Relaxed surfaces of NaSeTeNb4Ta12W5 (P4/nmm)

Miller indices refer to the conventional cell with roughly a = 4.7 Å, c = 39.8 Å. A slab's termination, or an adsorbate's site, needn't be the most stable one. Unless it was free, the lattice is the bulk crystal's, which may come from another functional.

A (001) slab (2 Na, 8 Nb, 2 Se, 24 Ta, 2 Te and 10 W atoms), relaxed in r2SCAN:
48
Lattice="4.6574 0 0 0 4.6574 0 0 0 55.1345" pbc="T T F"
Na 2.329 2.329 7.699
Te 2.329 0 9.63
Se 0 2.329 10.148
Nb 0 0 11.349
Nb 2.329 2.329 11.358
Ta 2.329 0 13.036
Ta 0 2.329 13.062
Nb 0 0 14.63
Nb 2.329 2.329 14.632
Ta 2.329 0 16.337
Ta 0 2.329 16.331
W 0 0 17.92
W 2.329 2.329 17.92
Ta 2.329 0 19.455
Ta 0 2.329 19.457
Ta 0 0 21.183
Ta 2.329 2.329 21.182
W 2.329 0 22.737
W 0 2.329 22.737
Ta 0 0 24.284
Ta 2.329 2.329 24.284
Ta 2.329 0 26.016
Ta 0 2.329 26.014
W 0 0 27.567
W 2.329 2.329 27.567
Ta 2.329 0 29.121
Ta 0 2.329 29.119
Ta 0 0 30.85
Ta 2.329 2.329 30.85
W 2.329 0 32.397
W 0 2.329 32.398
Ta 0 0 33.953
Ta 2.329 2.329 33.952
Ta 2.329 0 35.678
Ta 0 2.329 35.68
W 0 0 37.215
W 2.329 2.329 37.215
Ta 2.329 0 38.803
Ta 0 2.329 38.797
Nb 0 0 40.502
Nb 2.329 2.329 40.504
Ta 2.329 0 42.072
Ta 0 2.329 42.098
Nb 0 0 43.777
Nb 2.329 2.329 43.786
Se 2.329 0 44.986
Te 0 2.329 45.505
Na 0 0 47.436

A (100) slab (6 Na, 24 Nb, 6 Se, 72 Ta, 6 Te and 30 W atoms), relaxed in r2SCAN with the first 48 atoms held:
144
Lattice="4.6574 0 0 0 40.2345 0 0 0 26.5434" pbc="T T F"
Na 2.329 0 12.107
Te 0 2.069 12.107
Nb 2.329 3.905 12.107
Ta 0 5.586 12.107
Nb 2.329 7.182 12.107
Ta 0 8.889 12.107
W 2.329 10.471 12.107
Ta 0 12.003 12.107
Ta 2.329 13.732 12.107
W 0 15.286 12.107
Ta 2.329 16.831 12.107
Ta 0 18.567 12.107
W 2.329 20.117 12.107
Ta 0 21.671 12.107
Ta 2.329 23.403 12.107
W 0 24.948 12.107
Ta 2.329 26.502 12.107
Ta 0 28.228 12.107
W 2.329 29.764 12.107
Ta 0 31.353 12.107
Nb 2.329 33.053 12.107
Ta 0 34.621 12.107
Nb 2.329 36.33 12.107
Se 0 37.52 12.107
Na 0 0 14.436
Se 2.329 2.714 14.436
Nb 0 3.905 14.436
Ta 2.329 5.614 14.436
Nb 0 7.182 14.436
Ta 2.329 8.881 14.436
W 0 10.471 14.436
Ta 2.329 12.006 14.436
Ta 0 13.732 14.436
W 2.329 15.286 14.436
Ta 0 16.831 14.436
Ta 2.329 18.564 14.436
W 0 20.117 14.436
Ta 2.329 21.668 14.436
Ta 0 23.403 14.436
W 2.329 24.949 14.436
Ta 0 26.502 14.436
Ta 2.329 28.232 14.436
W 0 29.764 14.436
Ta 2.329 31.345 14.436
Nb 0 33.053 14.436
Ta 2.329 34.649 14.436
Nb 0 36.33 14.436
Te 2.329 38.165 14.436
Na 2.329 6.049 4.487
Te 0 3.938 5.376
Se 0 36.881 6.784
Nb 2.329 4.376 7.286
Ta 0 5.89 7.391
Nb 2.329 7.414 7.534
Nb 2.329 32.934 7.519
Ta 0 34.363 7.493
Ta 0 9.069 7.576
W 2.329 10.576 7.584
Ta 0 12.072 7.573
Ta 2.329 13.793 7.59
W 0 15.317 7.592
Ta 2.329 16.836 7.589
Ta 0 18.594 7.591
W 2.329 20.117 7.594
Ta 0 21.639 7.591
Ta 2.329 23.4 7.588
W 0 24.915 7.59
Ta 2.329 26.433 7.589
Ta 0 28.187 7.577
W 2.329 29.67 7.601
Ta 0 31.202 7.61
Nb 2.329 36.066 7.581
Na 0 0.29 8.957
Se 2.329 2.825 9.364
Te 2.329 38.268 9.544
Nb 0 36.361 9.608
Ta 2.329 5.671 9.715
Nb 0 4.076 9.771
Nb 0 7.25 9.817
Ta 2.329 8.943 9.844
W 0 10.516 9.824
Ta 2.329 12.059 9.83
Ta 0 13.749 9.825
W 2.329 15.305 9.812
Ta 0 16.86 9.819
Ta 2.329 18.56 9.82
W 0 20.117 9.812
Ta 2.329 21.676 9.819
Ta 0 23.375 9.819
W 2.329 24.93 9.811
Ta 0 26.492 9.821
Ta 2.329 28.179 9.828
W 0 29.723 9.826
Ta 2.329 31.314 9.826
Nb 0 32.965 9.84
Ta 2.329 34.581 9.785
Nb 2.329 7.269 16.703
Ta 0 8.92 16.718
W 2.329 10.512 16.717
Ta 0 12.056 16.715
Ta 2.329 13.743 16.722
W 0 15.304 16.732
Ta 2.329 16.86 16.724
Ta 0 18.559 16.724
W 2.329 20.117 16.731
Ta 0 21.674 16.723
Ta 2.329 23.375 16.724
W 0 24.929 16.732
Ta 2.329 26.485 16.718
Ta 0 28.176 16.714
W 2.329 29.719 16.72
Ta 0 31.291 16.699
Nb 2.329 32.984 16.726
Ta 0 5.654 16.759
Ta 0 34.564 16.828
Nb 2.329 36.159 16.772
Nb 2.329 3.873 16.936
Te 0 1.967 17
Se 0 37.409 17.18
Na 2.329 39.945 17.587
Ta 2.329 9.032 18.934
W 0 10.564 18.943
W 0 20.117 18.95
Nb 0 4.169 18.963
Nb 0 7.301 19.024
Ta 2.329 12.047 18.966
Ta 0 13.802 18.954
W 2.329 15.319 18.953
Ta 0 16.835 18.955
Ta 2.329 18.596 18.953
Ta 2.329 21.64 18.952
Ta 0 23.399 18.954
W 2.329 24.917 18.951
Ta 0 26.442 18.953
Ta 2.329 28.163 18.971
W 0 29.658 18.96
Ta 2.329 31.166 18.967
Nb 0 32.82 19.009
Ta 2.329 5.871 19.05
Ta 2.329 34.345 19.152
Nb 0 35.858 19.257
Se 2.329 3.353 19.76
Te 2.329 36.297 21.167
Na 0 34.186 22.057

A (101) slab (6 Na, 24 Nb, 6 Se, 72 Ta, 6 Te and 30 W atoms), relaxed in r2SCAN with the first 74 atoms held:
144
Lattice="4.6574 0 0 0 40.5031 0 0 0 30.4684" pbc="T T F"
W 2.329 19.716 11.764
Na 0 39.968 11.764
Ta 0 21.259 11.943
Se 2.329 2.161 12.076
Ta 2.329 22.98 12.142
Nb 0 3.343 12.213
W 0 24.515 12.32
Ta 2.329 5.041 12.41
Ta 2.329 26.059 12.499
Nb 0 6.598 12.59
Ta 0 27.773 12.697
Ta 2.329 8.287 12.786
W 2.329 29.299 12.874
W 0 9.866 12.968
Ta 2.329 11.391 13.145
Ta 0 30.878 13.056
Ta 0 13.106 13.343
Nb 2.329 32.566 13.252
Ta 0 34.123 13.432
W 2.329 14.649 13.522
Nb 2.329 35.821 13.629
Ta 0 16.184 13.7
Se 0 37.004 13.765
Ta 2.329 17.905 13.899
W 0 19.448 14.078
Na 2.329 39.7 14.078
Te 0 1.252 14.316
Ta 2.329 20.988 14.256
Nb 2.329 3.075 14.527
Ta 0 22.712 14.455
W 2.329 24.248 14.633
Ta 0 4.745 14.72
Ta 0 25.791 14.812
Nb 2.329 6.331 14.903
Ta 2.329 27.509 15.011
Ta 0 8.027 15.1
W 0 29.031 15.187
W 2.329 9.598 15.282
Ta 2.329 30.602 15.369
Ta 0 11.12 15.458
Nb 0 32.298 15.565
Ta 2.329 12.838 15.657
Ta 2.329 33.883 15.749
W 0 14.381 15.835
Nb 0 35.553 15.942
Ta 2.329 15.916 16.013
Ta 0 17.64 16.213
Te 2.329 37.377 16.153
W 2.329 19.18 16.391
Na 0 39.432 16.391
Ta 0 20.724 16.569
Se 2.329 1.625 16.703
Nb 0 2.808 16.84
Ta 2.329 22.444 16.769
W 0 23.979 16.946
Ta 2.329 4.505 17.036
Ta 2.329 25.523 17.125
Nb 0 6.063 17.217
Ta 0 27.237 17.323
Ta 2.329 7.751 17.412
W 2.329 28.763 17.5
W 0 9.33 17.595
Ta 0 30.342 17.683
Ta 2.329 10.856 17.771
Nb 2.329 32.03 17.878
Ta 0 12.57 17.97
W 2.329 14.114 18.149
Ta 0 33.588 18.059
Ta 0 15.649 18.326
Nb 2.329 35.286 18.255
Se 0 36.468 18.392
Ta 2.329 17.369 18.525
W 0 18.913 18.704
Na 2.329 39.164 18.704
Se 2.329 3.39 6.872
Nb 0 4.131 7.752
Ta 2.329 5.824 7.854
Nb 0 7.242 8.043
Ta 2.329 8.95 8.339
W 0 10.471 8.506
Ta 2.329 11.951 8.648
Na 2.329 40.234 8.728
Ta 0 13.69 8.866
W 2.329 15.195 9.036
Ta 0 16.703 9.207
Ta 2.329 18.452 9.402
Te 0 1.724 9.481
W 0 19.966 9.569
Nb 2.329 3.603 9.72
Ta 2.329 21.486 9.743
Ta 0 23.251 9.949
Ta 0 5.346 10.11
W 2.329 24.77 10.116
Nb 2.329 6.943 10.345
Ta 0 26.283 10.299
Ta 0 8.584 10.524
Ta 2.329 28.043 10.49
Te 2.329 37.378 10.461
W 2.329 10.167 10.708
W 0 29.543 10.672
Ta 0 11.699 10.887
Ta 2.329 31.057 10.878
Nb 0 32.843 10.993
Ta 2.329 13.378 11.073
Ta 2.329 34.363 11.102
W 0 14.931 11.244
Ta 2.329 16.474 11.426
Nb 0 35.874 11.38
Ta 0 18.167 11.615
Ta 2.329 20.462 18.853
Ta 0 22.155 19.042
Nb 2.329 2.755 19.088
W 2.329 23.698 19.225
Ta 0 4.266 19.367
Ta 0 25.251 19.395
Nb 2.329 5.786 19.476
Ta 0 7.572 19.591
Ta 2.329 26.93 19.581
W 2.329 9.086 19.796
W 0 28.462 19.76
Ta 2.329 30.044 19.945
Te 0 1.251 20.007
Ta 0 10.586 19.979
Nb 0 31.686 20.123
Ta 2.329 12.346 20.169
W 0 13.859 20.353
Ta 2.329 33.283 20.358
Ta 2.329 15.377 20.52
Ta 0 17.143 20.726
Nb 0 35.026 20.748
W 2.329 18.662 20.899
Te 2.329 36.905 20.987
Ta 0 20.177 21.066
Ta 2.329 21.926 21.261
W 0 23.434 21.433
Ta 2.329 24.939 21.602
Na 0 38.898 21.74
Ta 0 26.678 21.821
W 2.329 28.158 21.963
Ta 0 29.679 22.13
Nb 2.329 31.387 22.425
Ta 0 32.805 22.614
Nb 2.329 34.498 22.716
Se 0 35.239 23.596

A (101) slab (10 Na, 40 Nb, 10 Se, 120 Ta, 10 Te and 50 W atoms), relaxed in r2SCAN with the first 74 atoms held:
240
Lattice="4.6574 0 0 0 40.5031 0 0 0 39.7213" pbc="T T F"
W 2.329 19.18 16.391
Na 0 39.432 16.391
Ta 0 20.724 16.569
Se 2.329 1.625 16.703
Nb 0 2.808 16.84
Ta 2.329 22.444 16.769
W 0 23.979 16.946
Ta 2.329 4.505 17.036
Ta 2.329 25.523 17.125
Nb 0 6.063 17.217
Ta 0 27.237 17.323
Ta 2.329 7.751 17.412
W 2.329 28.763 17.5
W 0 9.33 17.595
Ta 0 30.342 17.683
Ta 2.329 10.856 17.771
Nb 2.329 32.03 17.878
Ta 0 12.57 17.97
W 2.329 14.114 18.149
Ta 0 33.588 18.059
Ta 0 15.649 18.326
Nb 2.329 35.286 18.255
Se 0 36.468 18.392
Ta 2.329 17.369 18.525
W 0 18.913 18.704
Na 2.329 39.164 18.704
Te 0 0.716 18.942
Ta 2.329 20.453 18.882
Ta 0 22.177 19.082
Nb 2.329 2.54 19.153
Ta 0 4.21 19.346
W 2.329 23.712 19.26
Ta 0 25.255 19.438
Nb 2.329 5.795 19.53
Ta 2.329 26.973 19.637
Ta 0 7.492 19.726
W 0 28.495 19.813
W 2.329 9.062 19.908
Ta 2.329 30.066 19.995
Ta 0 10.584 20.084
Nb 0 31.763 20.191
Ta 2.329 12.302 20.283
Ta 2.329 33.348 20.375
W 0 13.846 20.462
Ta 2.329 15.381 20.639
Nb 0 35.018 20.568
Ta 0 17.105 20.839
Te 2.329 36.841 20.779
W 2.329 18.645 21.017
Na 0 38.897 21.017
Ta 0 20.188 21.196
Se 2.329 1.09 21.329
Ta 2.329 21.909 21.395
Nb 0 2.272 21.466
W 0 23.444 21.573
Ta 2.329 3.97 21.663
Nb 0 5.527 21.843
Ta 2.329 24.988 21.751
Ta 0 26.702 21.95
Ta 2.329 7.216 22.039
W 2.329 28.228 22.127
W 0 8.794 22.221
Ta 0 29.806 22.309
Ta 2.329 10.32 22.398
Nb 2.329 31.495 22.505
Ta 0 12.035 22.596
Ta 0 33.052 22.685
W 2.329 13.578 22.775
Nb 2.329 34.75 22.882
Ta 0 15.113 22.953
Se 0 35.933 23.018
Ta 2.329 16.834 23.152
W 0 18.377 23.331
Na 2.329 38.629 23.331
Se 2.329 3.678 6.55
Na 2.329 0.966 7.162
Nb 0 4.287 7.632
Ta 2.329 5.969 7.803
Nb 0 7.362 8.052
Ta 2.329 9.021 8.4
W 0 10.526 8.599
Ta 2.329 11.99 8.739
Ta 0 13.696 8.957
Te 0 1.626 9.059
W 2.329 15.199 9.123
Ta 0 16.705 9.281
Nb 2.329 3.647 9.462
Ta 2.329 18.447 9.477
Te 2.329 36.679 9.506
W 0 19.959 9.647
Na 0 38.88 9.627
Ta 2.329 21.474 9.812
Ta 0 5.393 10.04
Ta 0 23.225 10.011
W 2.329 24.735 10.19
Nb 2.329 6.972 10.356
Ta 0 26.244 10.364
Ta 0 8.598 10.597
Ta 2.329 27.975 10.552
W 0 29.458 10.737
W 2.329 10.181 10.802
Ta 2.329 30.955 10.902
Nb 0 32.666 10.943
Ta 0 11.709 10.993
Ta 2.329 34.18 10.985
Nb 0 35.683 11.033
Ta 2.329 13.382 11.174
W 0 14.935 11.334
Ta 2.329 16.475 11.502
Se 2.329 2.231 11.739
Ta 0 18.16 11.686
W 2.329 19.709 11.85
Nb 0 3.328 11.967
Ta 0 21.255 12.025
Ta 2.329 22.944 12.218
Ta 2.329 4.978 12.301
W 0 24.488 12.396
Nb 0 6.547 12.614
Ta 2.329 26.036 12.586
Ta 0 27.72 12.785
Ta 2.329 8.253 12.852
W 2.329 29.259 12.959
W 0 9.842 13.056
Ta 0 30.835 13.127
Ta 2.329 11.387 13.25
Nb 2.329 32.513 13.262
Ta 0 34.101 13.316
Se 0 36.992 13.257
Na 2.329 39.538 13.348
Ta 0 13.103 13.447
Nb 2.329 35.689 13.474
W 2.329 14.655 13.607
Ta 0 16.196 13.783
Ta 2.329 17.9 13.965
W 0 19.446 14.124
Te 0 1.263 14.173
Ta 2.329 20.99 14.302
Nb 2.329 3.027 14.399
Ta 0 22.693 14.499
Ta 0 4.651 14.641
W 2.329 24.236 14.671
Nb 2.329 6.274 14.891
Ta 0 25.782 14.86
Ta 0 7.984 15.121
Ta 2.329 27.49 15.058
W 0 29.038 15.225
W 2.329 9.562 15.32
Ta 2.329 30.615 15.403
Ta 0 11.109 15.5
Nb 0 32.344 15.555
Ta 2.329 12.831 15.704
Ta 2.329 33.943 15.689
Nb 0 35.589 15.812
W 0 14.383 15.88
Te 2.329 37.374 15.96
Ta 2.329 15.926 16.053
Ta 0 17.638 16.247
Ta 2.329 19.92 23.474
Ta 0 21.632 23.668
Te 0 0.183 23.761
W 2.329 23.175 23.841
Nb 2.329 1.968 23.91
Ta 0 3.614 24.032
Ta 0 24.727 24.017
Nb 2.329 5.214 24.166
Ta 2.329 26.448 24.221
Ta 0 6.943 24.318
W 0 27.996 24.401
W 2.329 8.52 24.496
Ta 2.329 29.573 24.6
Ta 0 10.068 24.663
Nb 0 31.284 24.83
Ta 2.329 11.776 24.861
W 0 13.322 25.051
Ta 2.329 32.907 25.08
Ta 2.329 14.865 25.222
Nb 0 34.53 25.323
Ta 0 16.568 25.42
Te 2.329 36.295 25.548
W 2.329 18.112 25.597
Ta 0 19.658 25.756
Ta 2.329 21.361 25.939
W 0 22.903 26.115
Nb 0 1.868 26.247
Ta 2.329 24.455 26.274
Ta 2.329 3.456 26.405
Na 0 38.523 26.373
Se 2.329 0.565 26.465
Nb 0 5.045 26.459
Ta 0 26.171 26.472
Ta 2.329 6.723 26.594
W 2.329 27.716 26.666
W 0 8.299 26.762
Ta 2.329 9.837 26.936
Ta 0 29.305 26.869
Ta 0 11.521 27.135
Nb 2.329 31.011 27.107
W 2.329 13.07 27.326
Ta 0 32.58 27.421
Ta 0 14.614 27.504
Ta 2.329 16.302 27.696
Nb 2.329 34.229 27.754
W 0 17.848 27.871
Ta 2.329 19.397 28.036
Se 0 35.326 27.982
Ta 0 21.083 28.219
W 2.329 22.623 28.388
Ta 0 24.176 28.547
Nb 2.329 1.874 28.689
Ta 0 3.378 28.737
Ta 2.329 25.848 28.729
Nb 2.329 4.891 28.778
Ta 0 6.603 28.82
W 0 27.377 28.919
W 2.329 8.1 28.985
Ta 2.329 28.959 29.124
Ta 0 9.583 29.169
Ta 2.329 11.313 29.357
Nb 0 30.585 29.366
W 0 12.823 29.531
Ta 2.329 14.333 29.71
Ta 2.329 32.165 29.681
Ta 0 16.084 29.909
W 2.329 17.598 30.074
Na 2.329 39.181 30.095
Te 0 0.878 30.215
Ta 0 19.111 30.244
Nb 0 33.91 30.259
Ta 2.329 20.853 30.44
W 0 22.358 30.598
Te 2.329 35.931 30.662
Ta 2.329 23.861 30.765
Ta 0 25.568 30.982
W 2.329 27.031 31.122
Ta 0 28.537 31.321
Nb 2.329 30.195 31.669
Ta 0 31.588 31.918
Nb 2.329 33.27 32.089
Na 0 36.592 32.56
Se 0 33.88 33.172

A (211) slab (10 Na, 40 Nb, 10 Se, 120 Ta, 10 Te and 50 W atoms), relaxed in r2SCAN with the first 96 atoms held:
240
Lattice="10.4142 0 0 -4.1657 40.2883 0 0 0 26.0596" pbc="T T F"
Ta 0 9.147 11.01
W -2.083 30.047 10.971
Nb 5.207 7.441 11.098
Ta -2.083 26.79 11.14
Ta 3.124 28.517 11.05
Ta 0 5.847 11.181
W 3.124 25.238 11.22
Nb 5.207 4.169 11.268
Ta -2.083 23.695 11.3
Te 0 2.335 11.363
Ta 3.124 21.962 11.39
Na 5.207 0.269 11.47
W -2.083 20.413 11.47
Ta 8.331 17.132 11.64
Ta 3.124 18.862 11.55
Se 6.248 37.847 11.61
W 3.124 15.589 11.72
Nb 1.041 36.658 11.672
Ta 8.331 14.037 11.8
Nb 1.041 33.386 11.841
Ta 6.248 34.951 11.76
Ta 3.124 12.313 11.889
Ta 6.248 31.688 11.929
W 8.331 10.78 11.968
W 1.041 30.101 12.011
Nb 8.331 7.495 12.139
Ta 3.124 9.192 12.051
Ta 6.248 28.567 12.09
Ta 3.124 5.929 12.22
Ta 1.041 26.844 12.18
Nb 8.331 4.222 12.308
Ta 1.041 23.749 12.34
W 6.248 25.292 12.26
Se 3.124 3.034 12.369
Ta 6.248 22.019 12.429
Na 8.331 0.323 12.51
W 1.041 20.467 12.51
Ta 6.248 18.919 12.59
Te -1.041 38.545 12.617
Ta 1.041 17.186 12.68
Nb 4.166 36.712 12.712
Ta 1.041 14.091 12.84
W 6.248 15.642 12.76
Ta -1.041 35.033 12.799
Ta 6.248 12.364 12.929
Nb 4.166 33.439 12.881
W 1.041 10.833 13.009
Ta -1.041 31.734 12.969
Ta 6.248 9.254 13.09
Ta -1.041 28.625 13.13
W 4.166 30.155 13.051
Nb 1.041 7.549 13.179
Ta 4.166 26.897 13.22
Nb 1.041 4.276 13.348
Ta 6.248 5.955 13.261
W -1.041 25.346 13.3
Te 6.248 2.443 13.443
Ta 4.166 23.802 13.38
Na 1.041 0.377 13.55
W 4.166 20.521 13.55
Ta -1.041 22.069 13.47
Ta -1.041 18.97 13.63
Ta 4.166 17.24 13.72
Se 2.083 37.955 13.69
W -1.041 15.697 13.8
Ta 2.083 35.059 13.84
Nb -3.124 36.766 13.752
Ta 4.166 14.145 13.88
Nb -3.124 33.493 13.921
W 4.166 10.887 14.049
Ta -1.041 12.421 13.969
Ta 2.083 31.796 14.009
Ta 9.373 9.3 14.131
W -3.124 30.209 14.091
Nb 4.166 7.603 14.219
Ta 2.083 28.675 14.171
Ta 9.373 6.037 14.3
W 2.083 25.399 14.34
Ta 7.29 26.951 14.26
Se 9.373 3.141 14.45
Nb 4.166 4.33 14.388
Ta 7.29 23.856 14.42
Ta 2.083 22.126 14.51
Na 4.166 0.431 14.59
W 7.29 20.575 14.59
Ta 2.083 19.027 14.67
Te 5.207 38.653 14.697
W 2.083 15.75 14.84
Ta 7.29 17.293 14.76
Nb 0 36.82 14.792
Ta 7.29 14.198 14.92
Ta 5.207 35.141 14.879
Ta 2.083 12.471 15.009
Ta 5.207 31.841 15.049
Nb 0 33.547 14.961
W 7.29 10.941 15.089
Se 3.936 36.778 6.696
Na 5.009 39.327 7.109
Nb -0.733 35.799 7.612
Nb -0.917 33.058 7.814
Ta 4.328 34.529 7.787
Te -2.995 37.62 7.892
Na 5.259 0.004 8.015
Ta 4.249 31.384 7.995
W -1.008 29.867 8.124
Ta -1.039 26.613 8.247
Ta 4.171 28.368 8.161
Ta -1.026 23.559 8.41
W 4.17 25.076 8.36
Ta 4.176 21.789 8.503
W -1.039 20.266 8.611
Nb 2.156 33.17 8.645
Ta -3.046 34.694 8.618
Nb 2.202 36.368 8.596
Ta 4.179 18.735 8.662
Te 3.912 2.733 8.819
Ta -1.03 16.963 8.752
Ta -1.032 13.911 8.909
W 4.166 15.435 8.861
W 2.215 29.949 8.942
Ta -3.015 31.46 8.851
Ta 4.178 12.134 9.003
Ta 7.381 28.388 8.986
Nb 9.515 7.433 9.105
W -1.008 10.638 9.11
Ta 2.176 26.664 9.084
Nb 9.464 4.577 9.237
Ta 4.26 9.096 9.169
Ta 2.171 23.587 9.242
W 7.416 25.128 9.172
Ta 4.146 5.678 9.326
Ta 7.382 21.847 9.332
W 2.209 20.304 9.425
Nb 5.186 36.526 9.41
Se 0.093 37.624 9.382
Ta 7.382 18.765 9.492
Ta 2.172 17.021 9.581
Te 3.39 39.084 9.627
Ta 2.178 13.94 9.738
W 7.415 15.481 9.674
Ta 7.381 12.205 9.827
Nb 5.257 33.172 9.813
Ta 0.062 34.749 9.768
W 2.224 10.639 9.928
W 5.247 29.971 9.942
Ta 0.021 31.555 9.887
Na -2.581 40.224 9.899
Se 7.303 3.315 9.964
Nb 2.151 7.37 9.961
Ta 7.385 9.132 10.004
Ta 0.008 28.44 10.031
Ta 7.344 6.001 10.087
Ta 5.209 26.739 10.113
W 0.022 25.184 10.173
Nb 2.012 4.271 10.262
Ta 5.211 23.623 10.273
W 5.231 20.358 10.425
Ta 0.004 21.919 10.362
Ta 0.003 18.8 10.523
Nb -2.088 36.612 10.528
Ta 5.21 17.093 10.61
W 0.023 15.534 10.673
Ta 3.161 34.924 10.694
Ta 5.212 13.974 10.775
Nb -2.074 33.303 10.805
W 5.24 10.72 10.944
Ta 0.01 12.269 10.86
Ta 3.128 31.631 10.901
W -0.033 30.268 15.116
Ta 2.08 9.357 15.158
Ta 5.197 28.72 15.2
Nb 7.281 7.685 15.254
Ta -0.005 27.014 15.284
Ta 2.046 6.064 15.366
W 5.184 25.454 15.386
Nb 7.295 4.376 15.532
Ta 5.204 22.188 15.536
Ta -0.003 23.895 15.45
W -0.024 20.63 15.635
Ta 5.203 19.069 15.698
Ta -0.004 17.365 15.787
Nb 3.195 36.718 15.797
Ta -0.001 14.249 15.947
W 5.185 15.805 15.887
Ta 5.199 12.548 16.029
Ta -2.137 34.987 15.973
W -0.039 11.017 16.118
W 2.983 30.349 16.131
Ta -2.178 31.857 16.055
Nb 3.056 33.619 16.099
Se -2.096 37.674 16.095
Na 7.788 0.764 16.161
Nb -0.05 7.816 16.247
Ta 5.186 9.434 16.173
Ta -2.174 28.783 16.233
Ta 5.145 6.239 16.291
Ta 3.029 27.049 16.321
Te 1.818 1.904 16.433
W -2.208 25.508 16.386
Ta 3.035 23.968 16.478
Nb 0.021 4.462 16.65
W 2.998 20.685 16.634
Ta -2.175 22.224 16.567
Se 5.114 3.364 16.677
Ta 8.239 19.141 16.728
Ta 1.061 35.311 16.734
Ta 3.036 17.401 16.817
Nb 6.158 36.412 16.823
W 8.206 15.86 16.888
W 6.215 30.35 16.95
Ta 0.947 31.892 16.891
Ta 3.031 14.324 16.976
Nb 6.107 33.555 16.954
W 2.992 11.039 17.118
Ta 8.24 12.6 17.074
Ta 1.03 28.854 17.057
Ta 8.222 9.528 17.209
W 1.041 25.553 17.198
Ta 6.239 27.077 17.15
Te 1.295 38.255 17.24
Ta 6.237 24.026 17.308
Ta 8.253 6.294 17.442
Nb 3.052 7.819 17.414
W 6.246 20.722 17.449
Ta 1.028 22.253 17.397
Nb 3.005 4.62 17.464
Ta 1.031 19.199 17.556
W 1.037 15.912 17.7
Ta 6.233 17.429 17.65
Ta 6.246 14.376 17.813
W 6.215 11.121 17.936
Ta 1.036 12.62 17.898
Na 4.114 0.696 18.045
Ta 0.958 9.604 18.065
Te 8.202 3.369 18.168
Nb 6.124 7.93 18.246
Ta 0.879 6.46 18.273
Nb 5.94 5.189 18.448
Na 0.198 1.661 18.951
Se 1.271 4.21 19.363
